Relaxed point defects in ZrPbO4 (P2/c)

Each is one defect in a periodic cell, named by the atoms that it adds and removes. Nearby atoms may have rearranged, and its site needn't be the most stable one. Unless it was free, the lattice is the bulk crystal's, which may come from another functional.

One O vacancy (O63Pb16Zr16, charge +2), loosely relaxed in r2SCAN:
95
Lattice="9.9986 -5.8835 0.0575 -9.9986 -5.8835 -0.0575 0.0329 -5.8835 -10.7184" pbc="T T T"
O -6.084 -12.34 -10.376
O -1.077 -12.337 -10.354
O 3.978 -12.275 -10.371
O -1.136 -6.534 -10.401
O -1.3 -15.346 -10.298
O -1.339 -9.479 -10.286
O 3.704 -9.438 -10.272
O -6.457 -9.495 -10.177
Zr -0.178 -16.836 -9.527
Pb -2.449 -13.635 -9.374
Pb 2.605 -13.48 -9.422
Zr -4.992 -10.756 -9.412
Zr 0.017 -10.719 -9.388
Zr 5.065 -10.668 -9.367
Pb -2.553 -7.843 -9.383
Pb 2.52 -7.759 -9.369
O -3.696 -9.477 -8.452
O 1.336 -9.438 -8.46
O 1.112 -12.397 -8.421
O 6.102 -12.354 -8.408
O -3.895 -12.349 -8.436
O 6.386 -9.44 -8.416
O 1.151 -6.362 -8.424
O -6.119 -11.212 -7.683
O -1.076 -11.205 -7.668
O 3.893 -11.216 -7.694
O -6.422 -8.229 -7.652
O -1.062 -5.293 -7.679
O -1.219 -14.122 -7.638
O -1.309 -8.183 -7.645
O 3.696 -8.205 -7.598
Zr 0.021 -12.791 -6.666
Pb -2.473 -9.893 -6.708
Pb 2.531 -9.886 -6.691
Zr 5.031 -6.957 -6.658
Zr -4.99 -6.911 -6.738
Zr 0.029 -6.938 -6.706
Pb -7.354 -9.94 -6.58
Pb 7.54 -9.895 -6.646
O 1.375 -14.139 -5.842
O -3.884 -11.192 -5.782
O -3.643 -8.17 -5.847
O 1.354 -8.189 -5.783
O 6.377 -8.197 -5.765
O 1.129 -5.289 -5.751
O 1.131 -11.188 -5.73
O 6.095 -11.192 -5.733
O -1.083 -12.339 -4.973
O -6.106 -6.441 -5.037
O -1.067 -6.448 -5.009
O 3.892 -6.426 -4.97
O -6.228 -9.39 -4.903
O -1.31 -9.434 -4.949
O 3.696 -9.428 -4.908
O -1.301 -3.579 -4.933
Pb -7.465 -7.745 -4.058
Pb -2.49 -7.735 -4.058
Zr -4.93 -10.739 -4.035
Zr 0.013 -10.687 -4.019
Zr 5.002 -10.727 -3.99
Pb 2.523 -7.761 -3.993
Pb 7.53 -7.784 -3.986
Zr 0.016 -4.849 -3.999
O -3.647 -9.424 -3.152
O 1.117 -12.341 -3.094
O 1.334 -9.434 -3.068
O 6.332 -9.446 -3.087
O -3.891 -6.451 -3.087
O 1.355 -3.556 -3.123
O 1.125 -6.454 -3.04
O 6.152 -6.456 -3.043
O -1.076 -11.184 -2.304
O -6.341 -8.172 -2.262
O -1.318 -8.18 -2.273
O -6.103 -5.288 -2.328
O -1.082 -5.309 -2.293
O 3.928 -5.295 -2.292
O -1.328 -2.341 -2.26
O 3.653 -8.17 -2.165
Pb -2.493 -9.852 -1.385
Zr -4.995 -6.926 -1.366
Zr 5.048 -6.9 -1.352
Pb -2.512 -4.024 -1.368
Zr 0.034 -1.082 -1.43
Pb 2.497 -9.882 -1.294
Zr 0.008 -6.934 -1.333
Pb 2.516 -4.008 -1.33
O 1.087 -11.222 -0.38
O -3.661 -8.187 -0.433
O 6.28 -8.236 -0.389
O -3.925 -5.289 -0.4
O 1.14 -5.333 -0.35
O 6.139 -5.289 -0.355
O 1.306 -2.325 -0.421
O 1.28 -8.233 -0.304

One O vacancy (O63Pb16Zr16, charge +1, atomic moments summing to 0.8 μB), loosely relaxed in r2SCAN:
95
Lattice="9.9986 -5.8835 0.0575 -9.9986 -5.8835 -0.0575 0.0329 -5.8835 -10.7184" pbc="T T T"
O -6.081 -12.351 -10.386
O 3.978 -12.254 -10.387
O -1.116 -6.531 -10.389
O -1.289 -15.362 -10.302
O -1.064 -12.342 -10.346
O -1.333 -9.474 -10.291
O 3.715 -9.431 -10.278
O -6.429 -9.496 -10.189
Zr -0.153 -16.835 -9.506
Pb -2.429 -13.653 -9.382
Pb 2.615 -13.471 -9.425
Zr -4.979 -10.768 -9.404
Zr 0.02 -10.716 -9.387
Zr 5.074 -10.666 -9.365
Pb -2.545 -7.836 -9.386
Pb 2.525 -7.756 -9.36
O -3.838 -12.367 -8.452
O -3.682 -9.473 -8.465
O 1.346 -9.443 -8.462
O 1.111 -12.38 -8.419
O 6.128 -12.333 -8.409
O 6.404 -9.446 -8.421
O 1.148 -6.391 -8.402
O -6.022 -11.256 -7.711
O -1.085 -11.178 -7.675
O 3.916 -11.174 -7.687
O -6.36 -8.116 -7.701
O -1.043 -5.285 -7.66
O -1.197 -14.13 -7.64
O -1.325 -8.172 -7.629
O 3.703 -8.212 -7.596
Pb -7.518 -9.927 -6.784
Zr 0.012 -12.765 -6.668
Pb -2.479 -9.883 -6.704
Pb 2.535 -9.878 -6.685
Zr -4.983 -6.898 -6.739
Zr 0.022 -6.933 -6.662
Zr 5.038 -6.938 -6.676
Pb 7.552 -9.883 -6.635
O 1.305 -14.053 -5.772
O -3.873 -11.193 -5.777
O -3.67 -8.189 -5.834
O 1.35 -8.206 -5.77
O 6.397 -8.188 -5.777
O 1.123 -11.159 -5.732
O 6.108 -11.175 -5.724
O 1.088 -5.376 -5.656
O -1.1 -12.313 -4.971
O -6.332 -9.456 -5.003
O -1.118 -6.464 -4.981
O 3.921 -6.474 -4.959
O -6.095 -6.45 -5.033
O -1.313 -9.434 -4.938
O 3.69 -9.443 -4.893
O -1.309 -3.579 -4.908
Zr -4.996 -10.709 -4.091
Pb -7.474 -7.784 -4.089
Zr 0.019 -10.691 -4.015
Zr 5.003 -10.736 -3.988
Pb -2.51 -7.755 -4.045
Pb 2.522 -7.761 -3.99
Pb 7.52 -7.766 -3.985
Zr 0.012 -4.855 -3.987
O -3.672 -9.435 -3.16
O 1.127 -12.342 -3.09
O 1.338 -9.436 -3.055
O 6.324 -9.441 -3.086
O -3.897 -6.456 -3.082
O 6.141 -6.433 -3.057
O 1.317 -3.549 -3.075
O 1.126 -6.468 -3.015
O -1.069 -11.188 -2.295
O -6.334 -8.186 -2.291
O -1.321 -8.198 -2.262
O -6.099 -5.291 -2.32
O -1.094 -5.329 -2.274
O 3.919 -5.287 -2.307
O -1.34 -2.325 -2.251
O 3.655 -8.167 -2.161
Pb -2.498 -9.866 -1.396
Zr -4.995 -6.937 -1.367
Zr 5.053 -6.887 -1.37
Pb -2.516 -4.023 -1.37
Zr 0.049 -1.086 -1.433
Pb 2.509 -9.884 -1.286
Zr 0.003 -6.942 -1.326
Pb 2.516 -4.009 -1.326
O 1.102 -11.225 -0.369
O -3.656 -8.201 -0.443
O 6.285 -8.223 -0.397
O -3.908 -5.311 -0.411
O 6.147 -5.292 -0.358
O 1.314 -2.323 -0.409
O 1.291 -8.233 -0.296
O 1.144 -5.336 -0.347

One Zr vacancy (O64Pb16Zr15, charge -4), loosely relaxed in r2SCAN:
95
Lattice="9.9986 -5.8835 0.0575 -9.9986 -5.8835 -0.0575 0.0329 -5.8835 -10.7184" pbc="T T T"
O -1.134 -14.822 -10.654
O -6.009 -12.358 -10.37
O 8.709 -12.326 -10.407
O 3.913 -12.362 -10.316
O -1.141 -12.197 -10.3
O -1.32 -9.407 -10.29
O -6.339 -9.503 -10.249
O 3.662 -9.475 -10.242
Pb -2.453 -13.669 -9.419
Zr -4.957 -10.737 -9.404
Zr 5.015 -10.736 -9.354
Zr 0.03 -10.638 -9.379
Pb -2.468 -7.71 -9.376
Pb 2.528 -7.709 -9.383
Pb 2.512 -13.668 -9.34
O 1.199 -12.198 -8.459
O -3.6 -9.478 -8.519
O 6.398 -9.502 -8.51
O 1.382 -9.408 -8.469
O -3.856 -12.364 -8.443
O 6.066 -12.358 -8.389
O 1.35 -6.443 -8.29
O 1.195 -14.822 -8.105
O -6.033 -11.16 -7.66
O -1.024 -11.216 -7.677
O -1.25 -8.252 -7.654
O -1.408 -14.009 -7.564
O 3.915 -11.164 -7.617
O -6.227 -8.2 -7.625
O 3.766 -8.215 -7.595
O -1.23 -5.409 -7.56
Zr 0.022 -6.777 -6.857
Zr 0.16 -12.949 -6.841
Pb -7.532 -9.879 -6.768
Pb -2.429 -9.932 -6.75
Pb 7.556 -9.895 -6.668
Pb 2.498 -9.839 -6.687
Zr -4.999 -6.898 -6.699
Zr 5.031 -6.931 -6.657
O -3.627 -8.201 -5.875
O -3.862 -11.197 -5.758
O 1.16 -11.239 -5.788
O 1.315 -8.196 -5.789
O 6.099 -11.173 -5.695
O -8.636 -8.191 -5.695
O 6.353 -8.225 -5.748
O 1.146 -5.316 -5.669
O -1.036 -12.416 -5.086
O -6.307 -9.49 -4.96
O -1.34 -9.548 -4.952
O -6.086 -6.487 -4.975
O -1.037 -6.513 -4.963
O 3.674 -9.458 -4.898
O 3.914 -6.508 -4.944
O -1.307 -3.636 -4.883
Zr 0.034 -10.827 -4.08
Pb -2.481 -7.795 -4.105
Zr -4.987 -10.753 -4.049
Zr 5.012 -10.71 -3.991
Pb -7.492 -7.795 -3.991
Pb 2.431 -7.773 -3.998
Pb 7.595 -7.774 -3.984
Zr -0.011 -4.943 -3.961
O 1.335 -9.52 -3.159
O 1.062 -12.396 -3.076
O -3.666 -9.49 -3.139
O 6.352 -9.46 -3.086
O -3.889 -6.488 -3.122
O 1.366 -3.666 -3.09
O 1.061 -6.532 -2.954
O 6.108 -6.509 -3.04
O -1.122 -11.199 -2.372
O -1.338 -8.19 -2.401
O -1.135 -5.356 -2.251
O -6.072 -5.288 -2.343
O 3.887 -5.313 -2.282
O -6.347 -8.201 -2.222
O 3.67 -8.222 -2.232
O -1.292 -2.311 -2.249
Zr -4.976 -6.899 -1.397
Pb -2.472 -3.955 -1.352
Pb -2.442 -9.879 -1.33
Pb 2.467 -9.894 -1.314
Zr 4.996 -6.929 -1.325
Pb 2.455 -4.047 -1.289
Zr -0.134 -7.063 -1.199
Zr 0.001 -0.892 -1.183
O 1.251 -11.288 -0.48
O -3.744 -8.199 -0.473
O 1.431 -8.125 -0.474
O 6.258 -8.214 -0.386
O -3.889 -5.281 -0.422
O 1.049 -5.329 -0.363
O 6.059 -5.276 -0.379
O 1.277 -2.365 -0.387

One Zr vacancy (O64Pb16Zr15, charge -3, atomic moments summing to 0.8 μB), loosely relaxed in r2SCAN:
95
Lattice="9.9986 -5.8835 0.0575 -9.9986 -5.8835 -0.0575 0.0329 -5.8835 -10.7184" pbc="T T T"
O -1.125 -14.826 -10.664
O -6.018 -12.359 -10.373
O 8.705 -12.319 -10.395
O 3.921 -12.365 -10.315
O -1.145 -12.196 -10.308
O -1.315 -9.399 -10.302
O -6.353 -9.509 -10.249
O 3.664 -9.483 -10.245
Pb -2.453 -13.661 -9.419
Zr -4.964 -10.742 -9.4
Zr 5.021 -10.742 -9.356
Zr 0.029 -10.64 -9.378
Pb -2.48 -7.73 -9.368
Pb 2.538 -7.727 -9.39
Pb 2.514 -13.662 -9.336
O 1.202 -12.192 -8.454
O -3.601 -9.487 -8.515
O 6.413 -9.507 -8.512
O 1.372 -9.396 -8.46
O -3.864 -12.367 -8.443
O 6.076 -12.359 -8.386
O 1.355 -6.432 -8.303
O 1.187 -14.816 -8.096
O -6.041 -11.158 -7.66
O -1.026 -11.22 -7.676
O -1.243 -8.254 -7.655
O -1.409 -14.013 -7.564
O 3.922 -11.165 -7.62
O -6.228 -8.197 -7.627
O 3.753 -8.215 -7.595
O -1.238 -5.441 -7.536
Zr 0.162 -12.945 -6.835
Pb -7.527 -9.871 -6.763
Zr 0.067 -6.83 -6.845
Pb -2.43 -9.936 -6.745
Pb 2.502 -9.856 -6.688
Pb 7.534 -9.871 -6.665
Zr -4.997 -6.902 -6.7
Zr 5.017 -6.921 -6.657
O -3.624 -8.201 -5.875
O -3.862 -11.198 -5.757
O 1.159 -11.238 -5.776
O 1.319 -8.203 -5.781
O 6.107 -11.168 -5.698
O -8.638 -8.189 -5.684
O 6.338 -8.215 -5.745
O 1.141 -5.318 -5.683
O -1.022 -12.417 -5.065
O -6.305 -9.48 -4.959
O -6.081 -6.479 -4.975
O -1.054 -6.501 -5.001
O -1.337 -9.541 -4.948
O 3.672 -9.453 -4.899
O 3.908 -6.499 -4.943
O -1.318 -3.635 -4.899
Zr 0.029 -10.813 -4.072
Zr -4.988 -10.747 -4.05
Pb -2.49 -7.787 -4.106
Zr 5.011 -10.704 -3.991
Pb -7.483 -7.788 -3.989
Pb 2.441 -7.768 -3.994
Pb 7.583 -7.768 -3.991
Zr -0.002 -4.923 -3.97
O -3.67 -9.48 -3.139
O 1.343 -9.519 -3.144
O 6.353 -9.454 -3.085
O -3.893 -6.479 -3.121
O 1.363 -3.658 -3.089
O 1.077 -12.386 -3.037
O 1.047 -6.533 -2.978
O 6.117 -6.499 -3.04
O -1.118 -11.203 -2.358
O -1.34 -8.188 -2.405
O -1.133 -5.353 -2.266
O -6.081 -5.285 -2.338
O 3.888 -5.314 -2.282
O -1.297 -2.32 -2.259
O -6.348 -8.202 -2.219
O 3.684 -8.212 -2.238
Zr -4.975 -6.903 -1.395
Pb -2.479 -3.974 -1.353
Pb -2.45 -9.877 -1.339
Pb 2.488 -9.869 -1.318
Zr 5.006 -6.922 -1.324
Pb 2.457 -4.052 -1.292
Zr -0.131 -7.055 -1.209
Zr -0.046 -0.949 -1.197
O -8.74 -5.438 -0.558
O -3.734 -8.198 -0.47
O 1.433 -8.128 -0.475
O 6.269 -8.215 -0.386
O -3.896 -5.285 -0.418
O 1.05 -5.334 -0.365
O 6.068 -5.274 -0.378
O 1.27 -2.368 -0.384

One Pb vacancy (O64Pb15Zr16, charge -4), loosely relaxed in r2SCAN:
95
Lattice="9.9986 -5.8835 0.0575 -9.9986 -5.8835 -0.0575 0.0329 -5.8835 -10.7184" pbc="T T T"
O -6.066 -12.358 -10.355
O 4.004 -12.268 -10.389
O -6.169 -9.512 -10.44
O -1.339 -15.339 -10.291
O -1.108 -12.347 -10.346
O -1.275 -9.465 -10.264
O 3.699 -9.44 -10.253
O -1.063 -6.471 -10.341
Zr 0.074 -16.535 -9.39
Pb -2.507 -13.66 -9.405
Zr 4.975 -10.84 -9.408
Zr -5.017 -10.653 -9.402
Pb -2.434 -7.779 -9.386
Pb 2.527 -7.763 -9.367
Zr 0.08 -10.841 -9.326
O -3.88 -12.354 -8.45
O -3.605 -9.455 -8.501
O 6.331 -9.464 -8.47
O 1.358 -9.441 -8.483
O 1.229 -15.397 -8.354
O 6.165 -12.348 -8.389
O 1.121 -6.475 -8.439
O 1.051 -12.268 -8.343
O -6.096 -11.212 -7.701
O -1.106 -5.314 -7.686
O -1.355 -14.069 -7.61
O -1.141 -11.173 -7.628
O 3.956 -11.15 -7.602
O -1.296 -8.172 -7.573
O 3.672 -8.183 -7.575
O -6.14 -8.321 -7.436
Zr 0.065 -12.829 -6.773
Pb -7.477 -9.794 -6.811
Zr -5.02 -6.937 -6.767
Pb -2.483 -9.867 -6.693
Pb 2.505 -9.897 -6.708
Pb 7.488 -9.884 -6.688
Zr 0.033 -6.863 -6.719
Zr 5.009 -6.905 -6.696
O -3.901 -11.18 -5.772
O -3.625 -8.179 -5.801
O 1.347 -8.181 -5.824
O 6.33 -8.185 -5.763
O 1.326 -14.074 -5.715
O 1.129 -11.192 -5.736
O 6.151 -11.179 -5.661
O 1.135 -5.281 -5.74
O -1.095 -12.346 -4.989
O -6.077 -6.471 -4.99
O -1.077 -6.455 -4.993
O 3.913 -6.494 -4.962
O -6.377 -9.533 -4.878
O -1.309 -9.461 -4.903
O 3.694 -9.465 -4.946
O -1.326 -3.579 -4.947
Zr -4.995 -10.764 -4.041
Zr 0.02 -10.762 -4.032
Zr 5.002 -10.717 -3.985
Pb -7.468 -7.785 -4.049
Pb 2.495 -7.787 -4.025
Pb 7.51 -7.762 -3.979
Pb -2.489 -7.741 -4.036
Zr 0.021 -4.833 -4.034
O -3.666 -9.463 -3.172
O 1.404 -9.534 -3.197
O 1.11 -12.378 -3.055
O 6.353 -9.467 -3.071
O -3.901 -6.456 -3.082
O 1.102 -6.471 -3.086
O 1.331 -3.583 -3.073
O 6.117 -6.465 -3.026
O -1.125 -5.294 -2.355
O -1.073 -11.18 -2.3
O -1.351 -8.178 -2.272
O 3.697 -8.191 -2.299
O -6.111 -5.28 -2.334
O 3.894 -5.309 -2.279
O -1.309 -2.301 -2.251
O -6.324 -8.18 -2.249
Pb -2.492 -9.866 -1.383
Zr -5.008 -6.863 -1.356
Pb 2.499 -9.793 -1.262
Zr 0.044 -6.937 -1.307
Pb -2.463 -4.002 -1.327
Pb 2.516 -4.013 -1.308
Zr 0.013 -1.021 -1.319
Zr 4.957 -6.946 -1.24
O 1.163 -8.321 -0.638
O -3.679 -8.173 -0.5
O 1.12 -11.212 -0.371
O 6.378 -8.187 -0.405
O -3.871 -5.314 -0.387
O 1.068 -5.267 -0.413
O 6.163 -5.289 -0.387
O 1.349 -2.3 -0.441

One Pb vacancy (O64Pb15Zr16, charge -3, atomic moments summing to 0.9 μB), loosely relaxed in r2SCAN:
95
Lattice="9.9986 -5.8835 0.0575 -9.9986 -5.8835 -0.0575 0.0329 -5.8835 -10.7184" pbc="T T T"
O -6.072 -12.343 -10.351
O 4.005 -12.262 -10.381
O -6.196 -9.486 -10.429
O -1.323 -15.333 -10.306
O -1.112 -12.344 -10.349
O -1.291 -9.465 -10.266
O 3.701 -9.435 -10.258
O -1.062 -6.468 -10.344
Zr 0.066 -16.55 -9.417
Pb -2.503 -13.659 -9.4
Zr 4.979 -10.826 -9.403
Zr -5.01 -10.665 -9.375
Pb -2.441 -7.777 -9.389
Pb 2.529 -7.762 -9.368
Zr 0.078 -10.824 -9.33
O -3.618 -9.453 -8.49
O 6.347 -9.464 -8.47
O 1.358 -9.436 -8.478
O 1.254 -15.372 -8.365
O -3.881 -12.349 -8.447
O 1.047 -12.265 -8.354
O 6.168 -12.344 -8.386
O 1.13 -6.459 -8.442
O -6.104 -11.221 -7.697
O -1.076 -5.293 -7.694
O -1.326 -14.083 -7.624
O -1.144 -11.173 -7.634
O 3.959 -11.158 -7.6
O -1.299 -8.167 -7.581
O 3.68 -8.188 -7.578
O -6.127 -8.351 -7.484
Zr 0.067 -12.817 -6.772
Pb -7.457 -9.811 -6.776
Zr -5.013 -6.94 -6.771
Pb -2.482 -9.867 -6.69
Pb 2.514 -9.897 -6.707
Pb 7.496 -9.887 -6.686
Zr 0.037 -6.874 -6.723
Zr 5.013 -6.917 -6.685
O -3.902 -11.181 -5.772
O -3.626 -8.177 -5.804
O 1.353 -8.179 -5.824
O 6.341 -8.19 -5.768
O 1.344 -14.074 -5.738
O 1.131 -11.19 -5.738
O 6.153 -11.186 -5.668
O 1.139 -5.28 -5.741
O -1.095 -12.349 -4.99
O -6.076 -6.476 -5.001
O -1.073 -6.454 -5.001
O 3.912 -6.493 -4.958
O -6.362 -9.522 -4.874
O -1.31 -9.454 -4.906
O 3.695 -9.461 -4.938
O -1.321 -3.579 -4.946
Pb -7.469 -7.783 -4.051
Zr -4.987 -10.763 -4.037
Zr 0.012 -10.764 -4.036
Zr 5.007 -10.724 -3.991
Pb 2.495 -7.783 -4.025
Pb 7.51 -7.763 -3.979
Pb -2.489 -7.735 -4.039
Zr 0.017 -4.838 -4.028
O -3.664 -9.455 -3.17
O 1.39 -9.522 -3.197
O 1.111 -12.377 -3.057
O 6.345 -9.465 -3.071
O -3.903 -6.455 -3.074
O 1.1 -6.477 -3.073
O 1.33 -3.58 -3.079
O 6.116 -6.468 -3.024
O -1.071 -11.181 -2.299
O -1.352 -8.174 -2.27
O 3.671 -8.187 -2.272
O -6.113 -5.281 -2.334
O -1.128 -5.3 -2.348
O 3.893 -5.307 -2.277
O -6.329 -8.178 -2.249
O -1.319 -2.305 -2.248
Pb -2.495 -9.868 -1.386
Zr -5.013 -6.874 -1.352
Pb 2.484 -9.817 -1.294
Zr 0.032 -6.936 -1.306
Pb -2.474 -4.003 -1.331
Pb 2.51 -4.015 -1.309
Zr 0.009 -1.034 -1.329
Zr 4.956 -6.934 -1.24
O 1.146 -8.354 -0.588
O -3.676 -8.167 -0.491
O 1.128 -11.223 -0.373
O 6.351 -8.199 -0.392
O -3.898 -5.294 -0.378
O 1.064 -5.276 -0.415
O 6.167 -5.289 -0.381
O 1.342 -2.306 -0.437

One interstitial O atom (O65Pb16Zr16, charge -2), loosely relaxed in r2SCAN:
97
Lattice="9.9986 -5.8835 0.0575 -9.9986 -5.8835 -0.0575 0.0329 -5.8835 -10.7184" pbc="T T T"
O -1.37 -15.372 -10.439
O -1.072 -12.359 -10.391
O -6.119 -12.316 -10.402
O 3.903 -12.356 -10.282
O -6.254 -9.426 -10.321
O -1.084 -6.428 -10.287
O -1.284 -9.477 -10.223
O 3.669 -9.449 -10.217
Pb -2.464 -13.687 -9.45
Zr -4.997 -10.767 -9.373
Zr 0.048 -10.818 -9.369
Zr -0.062 -16.466 -9.286
Pb 2.512 -13.663 -9.295
Zr 5 -10.737 -9.344
Pb -2.454 -7.761 -9.348
Pb 2.53 -7.726 -9.302
O 1.538 -15.487 -8.497
O -3.91 -12.434 -8.506
O -3.64 -9.491 -8.482
O 1.329 -9.474 -8.484
O 1.062 -12.405 -8.354
O 6.107 -12.345 -8.388
O 6.301 -9.422 -8.402
O 1.078 -6.453 -8.393
O -0.912 -14.491 -8.063
O -1.153 -11.276 -7.672
O -6.014 -11.276 -7.633
O 3.894 -11.204 -7.63
O -6.293 -8.218 -7.597
O -1.328 -8.234 -7.561
O -1.16 -5.367 -7.634
O 3.682 -8.224 -7.503
Zr -0.268 -12.937 -6.668
Pb -7.431 -9.954 -6.716
Pb -2.51 -9.928 -6.695
Pb 2.43 -9.947 -6.693
Zr -4.984 -6.916 -6.71
Zr -0.005 -6.92 -6.691
Pb 7.509 -9.819 -6.649
Zr 5.237 -7.108 -6.589
O -2.496 -13.478 -6.428
O 1.277 -14.118 -5.812
O 1.006 -11.256 -5.782
O -3.678 -8.236 -5.831
O 1.273 -8.232 -5.778
O 6.183 -11.258 -5.723
O -3.893 -11.247 -5.723
O 1.113 -5.324 -5.718
O 5.654 -8.7 -5.234
O -6.061 -6.456 -5.011
O -1.075 -6.484 -4.951
O 3.904 -6.504 -4.972
O -6.35 -9.465 -4.919
O -1.368 -9.498 -4.908
O -1.362 -3.634 -4.879
O -0.95 -12.414 -4.76
O 3.305 -9.704 -4.755
Zr 5.053 -10.549 -4.089
Pb -7.539 -7.711 -4.105
Pb -2.541 -7.739 -4.061
Zr -5.055 -10.786 -4.035
Zr 0.039 -10.713 -4.014
Pb 2.491 -7.795 -4.023
Pb 7.437 -7.8 -4.014
Zr 0.021 -4.85 -3.995
O -3.72 -9.456 -3.189
O -3.9 -6.393 -3.13
O 1.136 -6.448 -3.053
O 1.325 -3.539 -3.106
O 1.199 -12.244 -2.962
O 1.208 -9.336 -2.97
O 6.089 -6.46 -2.986
O 6.356 -9.449 -2.913
O -1.102 -11.152 -2.304
O -6.354 -8.134 -2.29
O -1.4 -8.138 -2.274
O -1.05 -5.289 -2.273
O -6.04 -5.197 -2.342
O 3.653 -8.174 -2.221
O 3.875 -5.288 -2.238
O -1.325 -2.261 -2.212
Pb -2.573 -9.884 -1.432
Zr 0.017 -6.97 -1.375
Zr -5.009 -6.83 -1.422
Pb 2.487 -9.897 -1.294
Zr 4.986 -6.952 -1.274
Pb -2.45 -3.987 -1.291
Pb 2.484 -3.931 -1.308
Zr -0.025 -0.966 -1.297
O -3.722 -8.173 -0.506
O 1.32 -8.181 -0.356
O -3.881 -5.303 -0.359
O 1.111 -5.305 -0.372
O 1.328 -2.254 -0.397
O 1.039 -11.112 -0.305
O 6.349 -8.155 -0.341
O 6.049 -5.284 -0.346

One interstitial O atom (O65Pb16Zr16, charge -1, atomic moments summing to 0.9 μB), loosely relaxed in r2SCAN:
97
Lattice="9.9986 -5.8835 0.0575 -9.9986 -5.8835 -0.0575 0.0329 -5.8835 -10.7184" pbc="T T T"
O -1.055 -12.385 -10.363
O -6.089 -12.343 -10.402
O -1.314 -15.353 -10.343
O 3.944 -12.365 -10.297
O -6.261 -9.468 -10.298
O -1.295 -9.487 -10.264
O -1.062 -6.461 -10.33
O 3.676 -9.48 -10.24
Zr 0.018 -16.565 -9.358
Pb -2.484 -13.658 -9.4
Zr -4.978 -10.791 -9.359
Zr 0.025 -10.795 -9.382
Pb -2.454 -7.788 -9.383
Pb 2.519 -7.755 -9.369
Pb 2.558 -13.67 -9.318
Zr 5.031 -10.734 -9.348
O 1.428 -15.397 -8.453
O -3.634 -9.495 -8.491
O 1.316 -9.47 -8.494
O -3.923 -12.43 -8.434
O 1.143 -12.362 -8.376
O 6.133 -12.361 -8.397
O 6.359 -9.473 -8.419
O 1.105 -6.468 -8.424
O -1.135 -14.219 -7.778
O -6.078 -11.259 -7.655
O -1.138 -11.269 -7.678
O -1.095 -5.333 -7.675
O 3.932 -11.188 -7.619
O -6.275 -8.215 -7.61
O -1.321 -8.216 -7.584
O 3.637 -8.22 -7.584
Zr -0.018 -12.851 -6.681
Pb -7.44 -9.926 -6.71
Pb -2.489 -9.928 -6.696
Pb 2.469 -9.907 -6.719
Pb 7.565 -9.876 -6.655
Zr -4.954 -6.922 -6.722
Zr 0.011 -6.919 -6.707
Zr 5.031 -7.049 -6.563
O 6.877 -7.874 -5.99
O 1.375 -14.069 -5.791
O 1.037 -11.188 -5.798
O -3.65 -8.22 -5.825
O 1.318 -8.189 -5.795
O -3.926 -11.195 -5.744
O 6.21 -11.231 -5.7
O 1.102 -5.298 -5.737
O 5.008 -8.809 -5.297
O -6.034 -6.46 -5.016
O -1.068 -6.472 -4.972
O 3.808 -6.403 -4.955
O -1.005 -12.35 -4.907
O -1.335 -9.47 -4.912
O -6.304 -9.429 -4.939
O -1.278 -3.583 -4.914
O 3.14 -9.8 -4.652
Zr 5 -10.6 -4.081
Pb -7.468 -7.727 -4.065
Zr -5.007 -10.734 -4.038
Zr 0.059 -10.686 -4.02
Pb 2.479 -7.782 -3.998
Pb -2.519 -7.73 -4.048
Zr 0.03 -4.852 -3.999
Pb 7.565 -7.754 -3.93
O -3.685 -9.442 -3.15
O 6.404 -9.441 -3.058
O -3.883 -6.396 -3.109
O 1.361 -3.555 -3.121
O 1.18 -12.267 -3.028
O 6.102 -6.472 -3.033
O 1.138 -6.439 -3.036
O 1.163 -9.306 -2.915
O -1.101 -11.178 -2.327
O -6.323 -8.163 -2.271
O -1.061 -5.309 -2.283
O -6.038 -5.229 -2.325
O 3.684 -8.188 -2.234
O -1.391 -8.143 -2.25
O 3.907 -5.297 -2.248
O -1.274 -2.306 -2.214
Pb -2.515 -9.871 -1.384
Zr 0.03 -6.982 -1.355
Zr -4.979 -6.867 -1.404
Pb 2.524 -9.88 -1.306
Zr 5.01 -6.926 -1.3
Pb -2.474 -4.022 -1.337
Pb 2.495 -3.986 -1.322
Zr 0.015 -0.984 -1.326
O -3.695 -8.19 -0.465
O 1.354 -8.192 -0.355
O 6.366 -8.179 -0.407
O -3.867 -5.317 -0.36
O 1.106 -5.318 -0.377
O 6.098 -5.295 -0.352
O 1.337 -2.289 -0.442
O 1.1 -11.16 -0.345
